Relaxed structures from a DFT study of Ge on Si's site at the Lomer edge dislocation in Si (Fd-3m)

They can include metastable forms and reference structures, such as a clean host or a free molecule. Learned potentials proposed many of the starting structures, and made any amorphous part.

The defect in the dipole's cell (GeSi559, charge +2), relaxed in r2SCAN:
560
Lattice="19.118 -19.3038 -1.9265 19.1181 19.3038 1.9234 0 0 15.3992" pbc="T T T"
Si 19.2 -17.249 -0.001
Si 21.214 -15.865 -0.002
Si 17.388 -15.842 -0.001
Si 15.896 -11.679 -0.002
Si 19.629 -11.738 -0.002
Si 23.468 -11.731 -0.001
Si 12.127 -11.555 -0.001
Si 25.447 -10.368 0
Si 10.196 -10.288 0.001
Si 14.053 -10.29 -0.001
Si 17.784 -10.316 -0.002
Si 21.551 -10.343 -0.002
Si 8.27 -6.468 0.001
Si 12.111 -6.468 0
Si 15.822 -6.304 -0.002
Si 19.529 -6.188 -0.002
Si 23.397 -6.163 -0.002
Si 27.352 -6.033 -0.002
Si 31.276 -6.033 -0.002
Si 10.192 -5.231 0.001
Si 6.488 -5.016 0.002
Si 13.897 -5.015 0
Si 17.579 -4.807 -0.001
Si 21.397 -4.801 -0.002
Si 25.29 -4.738 -0.002
Si 33.338 -4.74 0
Si 29.314 -4.568 0.005
Si 9 -1.237 0.001
Si 11.38 -1.238 0.001
Si 5.412 -0.759 0.002
Si 14.969 -0.759 -0.001
Si 1.543 -0.706 0.001
Si 18.843 -0.705 -0.001
Si 22.722 -0.666 -0.002
Si 35.905 -0.667 -0.002
Si 26.663 -0.541 0.001
Si 31.969 -0.541 0.002
Si 18.846 -18.592 1.924
Si 17.582 -14.486 1.923
Si 21.396 -14.495 1.924
Si 19.531 -13.105 1.923
Si 23.395 -13.133 1.924
Si 15.827 -12.992 1.923
Si 10.192 -9.009 1.925
Si 14.049 -9.007 1.924
Si 17.783 -8.979 1.922
Si 21.551 -8.951 1.923
Si 25.449 -8.931 1.923
Si 29.313 -8.924 1.923
Si 8.261 -7.742 1.926
Si 12.127 -7.741 1.925
Si 15.896 -7.616 1.924
Si 19.628 -7.556 1.923
Si 23.47 -7.566 1.923
Si 27.376 -7.48 1.923
Si 10.19 -3.988 1.926
Si 6.583 -3.716 1.927
Si 13.797 -3.715 1.924
Si 17.38 -3.452 1.923
Si 21.213 -3.431 1.922
Si 25.165 -3.34 1.923
Si 33.464 -3.342 1.924
Si 29.316 -3.11 1.927
Si 8.503 -2.47 1.926
Si 11.877 -2.47 1.926
Si 4.985 -2.091 1.927
Si 15.397 -2.089 1.925
Si 19.199 -2.046 1.925
Si 23.06 -2.017 1.924
Si 35.568 -2.019 1.923
Si 27.062 -1.893 1.924
Si 31.569 -1.894 1.924
Si 7.939 1.901 1.926
Si 12.444 1.9 1.926
Si 3.94 2.025 1.926
Si 16.446 2.024 1.925
Si 20.307 2.052 1.925
Si 24.107 2.097 1.925
Si 34.523 2.099 1.924
Si 27.63 2.477 1.923
Si 31.003 2.478 1.923
Si 10.191 3.117 1.926
Si 6.043 3.348 1.925
Si 14.342 3.346 1.926
Si 18.294 3.436 1.927
Si 22.125 3.459 1.927
Si 25.71 3.722 1.925
Si 32.924 3.722 1.922
Si 29.317 3.995 1.924
Si 8.257 7.486 1.926
Si 12.131 7.486 1.926
Si 16.038 7.57 1.927
Si 19.878 7.562 1.926
Si 23.611 7.622 1.925
Si 27.379 7.748 1.924
Si 10.194 8.929 1.926
Si 14.059 8.934 1.927
Si 17.956 8.957 1.926
Si 21.724 8.985 1.927
Si 25.457 9.013 1.925
Si 23.68 12.999 1.926
Si 16.112 13.137 1.926
Si 19.976 13.112 1.926
Si 18.111 14.5 1.926
Si 21.926 14.494 1.926
Si 19.2 -17.25 3.849
Si 21.214 -15.865 3.848
Si 17.388 -15.842 3.848
Si 15.896 -11.679 3.848
Si 19.629 -11.738 3.848
Si 23.469 -11.73 3.848
Si 12.127 -11.555 3.849
Si 25.449 -10.365 3.848
Si 14.053 -10.29 3.849
Si 17.784 -10.316 3.848
Si 21.551 -10.343 3.848
Si 12.111 -6.468 3.85
Si 15.822 -6.304 3.848
Si 19.529 -6.188 3.847
Si 23.397 -6.163 3.848
Si 27.352 -6.033 3.848
Si 31.276 -6.034 3.848
Si 13.897 -5.015 3.849
Si 17.579 -4.807 3.848
Si 21.397 -4.801 3.848
Si 25.29 -4.737 3.848
Si 33.337 -4.74 3.849
Si 29.314 -4.57 3.848
Si 14.969 -0.759 3.849
Si 18.843 -0.705 3.849
Si 22.723 -0.666 3.848
Si 35.905 -0.667 3.848
Si 26.667 -0.545 3.848
Si 31.965 -0.545 3.848
Si 24.537 0.766 3.85
Si 34.096 0.767 3.847
Si 28.126 1.244 3.848
Si 30.507 1.244 3.848
Si 25.61 5.022 3.849
Si 33.019 5.023 3.847
Si 29.315 5.239 3.848
Si 27.395 6.475 3.849
Si 31.237 6.475 3.848
Si 25.454 10.297 3.85
Si 12.132 11.823 3.849
Si 20.307 17.256 3.85
Si 10.197 -10.288 3.851
Si 8.27 -6.468 3.851
Si 10.192 -5.231 3.851
Si 6.488 -5.016 3.852
Si 9 -1.238 3.851
Si 11.38 -1.238 3.851
Si 5.412 -0.76 3.851
Si 1.542 -0.706 3.851
Si 7.543 0.552 3.851
Si 12.839 0.552 3.851
Si 3.602 0.673 3.851
Si 16.784 0.672 3.851
Si 20.664 0.711 3.85
Si 10.193 4.577 3.85
Si 6.17 4.745 3.85
Si 14.217 4.743 3.851
Si 18.11 4.806 3.851
Si 21.926 4.814 3.851
Si 8.231 6.04 3.851
Si 12.155 6.039 3.851
Si 16.11 6.168 3.852
Si 19.977 6.195 3.852
Si 23.685 6.31 3.851
Si 17.956 10.349 3.851
Si 21.722 10.322 3.851
Si 14.058 10.371 3.85
Si 16.038 11.735 3.851
Si 19.878 11.744 3.851
Si 23.611 11.686 3.851
Si 22.12 15.849 3.851
Si 18.293 15.871 3.851
Si 18.847 -18.592 5.774
Si 17.581 -14.487 5.773
Si 21.396 -14.495 5.773
Si 19.531 -13.106 5.773
Si 23.394 -13.133 5.772
Si 15.827 -12.992 5.773
Si 10.192 -9.009 5.775
Si 14.049 -9.007 5.774
Si 17.783 -8.979 5.772
Si 21.551 -8.951 5.773
Si 25.449 -8.931 5.773
Si 29.313 -8.924 5.774
Si 8.261 -7.742 5.776
Si 12.127 -7.741 5.775
Si 15.896 -7.616 5.774
Si 19.628 -7.556 5.773
Si 23.47 -7.566 5.773
Si 27.376 -7.48 5.774
Si 10.19 -3.988 5.776
Si 6.583 -3.716 5.777
Si 13.797 -3.715 5.774
Si 17.38 -3.452 5.772
Si 21.213 -3.431 5.772
Si 25.165 -3.34 5.772
Si 33.464 -3.342 5.773
Si 29.316 -3.11 5.769
Si 8.503 -2.47 5.776
Si 11.877 -2.47 5.776
Si 4.985 -2.091 5.776
Si 15.397 -2.089 5.775
Si 19.199 -2.046 5.774
Si 23.06 -2.017 5.773
Si 35.568 -2.019 5.773
Si 27.062 -1.893 5.772
Si 31.569 -1.894 5.773
Si 7.939 1.901 5.775
Si 12.444 1.9 5.775
Si 3.94 2.025 5.775
Si 16.446 2.023 5.775
Si 20.308 2.052 5.774
Si 24.108 2.097 5.773
Si 34.523 2.099 5.771
Si 27.63 2.477 5.772
Si 31.003 2.478 5.772
Si 10.191 3.116 5.775
Si 6.043 3.348 5.775
Si 14.342 3.346 5.776
Si 18.294 3.436 5.776
Si 22.125 3.459 5.776
Si 25.71 3.722 5.774
Si 32.924 3.722 5.772
Si 29.317 3.995 5.773
Si 8.258 7.487 5.775
Si 12.131 7.486 5.775
Si 16.037 7.572 5.776
Si 19.878 7.563 5.776
Si 23.611 7.623 5.775
Si 27.379 7.748 5.774
Si 10.194 8.93 5.775
Si 14.057 8.937 5.775
Si 17.955 8.957 5.776
Si 21.723 8.986 5.776
Si 25.457 9.013 5.775
Si 23.68 12.999 5.776
Si 16.112 13.138 5.775
Si 19.976 13.112 5.776
Si 18.111 14.5 5.775
Si 21.925 14.494 5.776
Si 19.2 -17.25 7.699
Si 21.214 -15.865 7.698
Si 17.387 -15.843 7.698
Si 15.896 -11.68 7.698
Si 19.629 -11.738 7.698
Si 23.468 -11.731 7.697
Si 12.127 -11.556 7.699
Si 25.447 -10.369 7.696
Si 10.197 -10.288 7.7
Si 14.053 -10.29 7.699
Si 17.784 -10.316 7.697
Si 21.55 -10.343 7.697
Si 8.27 -6.468 7.701
Si 12.111 -6.468 7.7
Si 15.822 -6.304 7.698
Si 19.529 -6.188 7.697
Si 23.397 -6.163 7.697
Si 27.352 -6.032 7.699
Si 31.276 -6.033 7.699
Si 10.192 -5.231 7.701
Si 6.488 -5.016 7.702
Si 13.897 -5.015 7.699
Si 17.579 -4.807 7.698
Si 21.397 -4.801 7.698
Si 25.29 -4.737 7.697
Si 33.337 -4.74 7.698
Si 29.314 -4.568 7.691
Si 9 -1.237 7.7
Si 11.38 -1.238 7.701
Si 5.412 -0.759 7.701
Si 14.969 -0.759 7.699
Si 1.543 -0.706 7.701
Si 18.843 -0.705 7.698
Si 22.722 -0.666 7.698
Si 35.905 -0.667 7.698
Si 26.663 -0.541 7.694
Si 31.968 -0.542 7.695
Si 7.543 0.552 7.7
Si 12.838 0.552 7.7
Si 3.602 0.673 7.7
Si 16.784 0.672 7.7
Si 20.663 0.711 7.7
Si 24.535 0.767 7.698
Si 34.098 0.768 7.695
Si 28.126 1.245 7.697
Si 30.507 1.244 7.697
Si 10.193 4.577 7.7
Si 6.17 4.745 7.699
Si 14.217 4.743 7.7
Si 18.11 4.806 7.7
Si 21.927 4.813 7.7
Si 25.61 5.021 7.699
Si 33.019 5.023 7.696
Si 29.315 5.238 7.698
Si 8.231 6.04 7.7
Si 12.155 6.039 7.7
Si 16.11 6.168 7.7
Si 19.978 6.194 7.701
Si 23.685 6.31 7.701
Si 27.395 6.475 7.699
Si 31.237 6.474 7.698
Si 17.956 10.349 7.701
Si 21.722 10.322 7.701
Si 25.454 10.297 7.7
Si 14.058 10.371 7.7
Si 16.038 11.735 7.7
Si 19.878 11.744 7.701
Si 23.611 11.686 7.701
Si 12.131 11.823 7.701
Si 22.12 15.849 7.701
Si 18.293 15.871 7.7
Si 20.307 17.256 7.699
Si 18.846 -18.592 9.624
Si 17.581 -14.487 9.623
Si 21.396 -14.495 9.623
Si 19.531 -13.106 9.623
Si 23.395 -13.133 9.623
Si 15.827 -12.992 9.623
Si 10.192 -9.009 9.625
Si 14.049 -9.007 9.623
Si 17.783 -8.979 9.622
Si 21.55 -8.952 9.622
Si 25.446 -8.936 9.62
Si 29.313 -8.926 9.623
Si 8.261 -7.742 9.626
Si 12.127 -7.741 9.625
Si 15.895 -7.616 9.623
Si 19.628 -7.556 9.622
Si 23.469 -7.566 9.622
Si 27.371 -7.487 9.619
Si 10.19 -3.988 9.625
Si 6.583 -3.716 9.627
Si 13.797 -3.715 9.624
Si 17.38 -3.451 9.622
Si 21.213 -3.43 9.622
Si 25.166 -3.34 9.622
Si 33.462 -3.343 9.622
Si 29.317 -3.085 9.593
Si 8.503 -2.47 9.625
Si 11.877 -2.47 9.626
Si 4.985 -2.091 9.626
Si 15.397 -2.088 9.624
Si 19.199 -2.046 9.624
Si 23.061 -2.017 9.623
Si 35.567 -2.019 9.623
Si 27.06 -1.887 9.617
Si 31.571 -1.888 9.618
Si 7.939 1.901 9.625
Si 12.444 1.9 9.625
Si 3.939 2.025 9.625
Si 16.446 2.023 9.625
Si 20.308 2.052 9.624
Si 24.109 2.096 9.624
Si 34.522 2.098 9.622
Si 27.629 2.477 9.622
Si 31.003 2.477 9.622
Si 10.191 3.117 9.625
Si 6.043 3.348 9.625
Si 14.342 3.346 9.626
Si 18.294 3.436 9.626
Si 22.126 3.458 9.626
Si 25.71 3.722 9.624
Si 32.924 3.722 9.621
Si 29.317 3.995 9.623
Si 8.257 7.486 9.624
Si 12.131 7.485 9.625
Si 16.039 7.569 9.624
Si 19.879 7.562 9.626
Si 23.611 7.622 9.625
Si 27.379 7.748 9.623
Si 10.194 8.929 9.624
Si 14.059 8.933 9.623
Si 17.956 8.957 9.625
Si 21.724 8.985 9.626
Si 25.457 9.013 9.625
Si 23.68 12.999 9.626
Si 16.112 13.137 9.625
Si 19.976 13.112 9.626
Si 18.111 14.5 9.625
Si 21.926 14.494 9.625
Si 19.2 -17.25 11.549
Si 21.214 -15.865 11.548
Si 17.387 -15.843 11.548
Si 15.896 -11.679 11.547
Si 19.629 -11.738 11.547
Si 23.468 -11.731 11.548
Si 12.127 -11.556 11.549
Si 25.448 -10.367 11.548
Si 14.053 -10.29 11.549
Si 17.784 -10.316 11.547
Si 21.551 -10.343 11.547
Si 12.111 -6.468 11.549
Si 15.821 -6.304 11.548
Si 19.526 -6.189 11.547
Si 23.391 -6.164 11.547
Si 27.323 -6.055 11.548
Si 31.306 -6.058 11.549
Si 13.896 -5.015 11.549
Si 17.578 -4.807 11.548
Si 21.393 -4.801 11.547
Si 25.282 -4.739 11.548
Si 33.346 -4.741 11.548
Ge 29.316 -4.569 11.547
Si 14.969 -0.759 11.549
Si 18.843 -0.705 11.548
Si 22.723 -0.666 11.548
Si 35.904 -0.667 11.548
Si 26.669 -0.544 11.548
Si 31.962 -0.545 11.548
Si 20.664 0.711 11.55
Si 24.538 0.765 11.549
Si 34.095 0.766 11.547
Si 28.127 1.245 11.547
Si 30.507 1.245 11.548
Si 10.193 4.577 11.55
Si 6.17 4.745 11.549
Si 25.61 5.021 11.549
Si 33.019 5.022 11.546
Si 29.315 5.238 11.548
Si 8.231 6.04 11.55
Si 12.155 6.039 11.55
Si 27.396 6.474 11.549
Si 31.237 6.474 11.547
Si 25.454 10.296 11.549
Si 14.062 10.366 11.547
Si 16.039 11.735 11.55
Si 12.137 11.814 11.545
Si 20.307 17.256 11.549
Si 10.197 -10.288 11.55
Si 8.27 -6.468 11.55
Si 10.192 -5.231 11.551
Si 6.489 -5.016 11.551
Si 9 -1.237 11.55
Si 11.38 -1.238 11.551
Si 5.412 -0.759 11.551
Si 1.542 -0.706 11.551
Si 7.543 0.552 11.55
Si 12.838 0.552 11.55
Si 3.602 0.673 11.55
Si 16.784 0.672 11.55
Si 14.217 4.743 11.55
Si 18.11 4.807 11.55
Si 21.927 4.813 11.55
Si 16.11 6.168 11.55
Si 19.978 6.195 11.551
Si 23.685 6.31 11.55
Si 17.957 10.348 11.55
Si 21.723 10.322 11.551
Si 19.879 11.744 11.551
Si 23.611 11.686 11.55
Si 22.12 15.85 11.55
Si 18.293 15.871 11.55
Si 18.847 -18.592 13.474
Si 17.581 -14.487 13.473
Si 21.396 -14.495 13.473
Si 19.531 -13.106 13.472
Si 23.395 -13.133 13.473
Si 15.827 -12.992 13.473
Si 10.192 -9.009 13.474
Si 14.049 -9.007 13.473
Si 17.783 -8.979 13.472
Si 21.55 -8.952 13.472
Si 25.446 -8.935 13.475
Si 29.313 -8.926 13.473
Si 8.261 -7.742 13.476
Si 12.127 -7.741 13.475
Si 15.895 -7.616 13.473
Si 19.628 -7.556 13.472
Si 23.468 -7.566 13.473
Si 27.372 -7.487 13.477
Si 10.19 -3.988 13.475
Si 6.583 -3.716 13.476
Si 13.797 -3.715 13.474
Si 17.38 -3.451 13.472
Si 21.213 -3.43 13.472
Si 25.166 -3.34 13.473
Si 33.462 -3.343 13.474
Si 29.316 -3.086 13.502
Si 8.503 -2.47 13.475
Si 11.877 -2.47 13.476
Si 4.985 -2.09 13.476
Si 15.397 -2.088 13.474
Si 19.199 -2.046 13.474
Si 23.061 -2.017 13.473
Si 35.567 -2.019 13.473
Si 27.06 -1.888 13.478
Si 31.57 -1.888 13.479
Si 7.939 1.901 13.475
Si 12.444 1.9 13.475
Si 3.94 2.025 13.475
Si 16.446 2.024 13.475
Si 20.308 2.052 13.474
Si 24.109 2.096 13.473
Si 34.522 2.098 13.472
Si 27.629 2.477 13.473
Si 31.003 2.477 13.473
Si 10.191 3.117 13.475
Si 6.043 3.348 13.474
Si 14.342 3.346 13.476
Si 18.294 3.436 13.476
Si 22.126 3.458 13.476
Si 25.71 3.722 13.474
Si 32.924 3.722 13.472
Si 29.317 3.995 13.473
Si 8.257 7.486 13.475
Si 12.131 7.486 13.475
Si 16.038 7.57 13.475
Si 19.878 7.562 13.476
Si 23.611 7.622 13.475
Si 27.379 7.748 13.473
Si 10.194 8.929 13.474
Si 14.058 8.935 13.475
Si 17.956 8.957 13.476
Si 21.724 8.985 13.476
Si 25.457 9.013 13.475
Si 23.681 12.999 13.475
Si 16.119 13.137 13.475
Si 19.979 13.112 13.475
Si 18.115 14.5 13.475
Si 21.928 14.494 13.475
Si 7.543 0.552 15.4
Si 12.838 0.552 15.4
Si 3.602 0.673 15.4
Si 16.784 0.672 15.4
Si 20.663 0.711 15.4
Si 24.535 0.767 15.401
Si 34.098 0.769 15.399
Si 28.126 1.244 15.398
Si 30.507 1.244 15.398
Si 10.193 4.577 15.4
Si 6.17 4.745 15.399
Si 14.217 4.743 15.4
Si 18.11 4.807 15.401
Si 21.927 4.813 15.4
Si 25.61 5.021 15.399
Si 33.019 5.023 15.396
Si 29.315 5.238 15.398
Si 8.231 6.04 15.4
Si 12.155 6.039 15.4
Si 16.11 6.168 15.401
Si 19.978 6.194 15.401
Si 23.685 6.31 15.4
Si 27.395 6.475 15.399
Si 31.237 6.474 15.397
Si 17.957 10.348 15.401
Si 21.723 10.322 15.401
Si 25.454 10.296 15.399
Si 14.062 10.367 15.402
Si 16.039 11.735 15.4
Si 19.878 11.744 15.401
Si 23.611 11.686 15.4
Si 12.136 11.815 15.404
Si 22.12 15.85 15.4
Si 18.293 15.871 15.4
Si 20.307 17.256 15.399
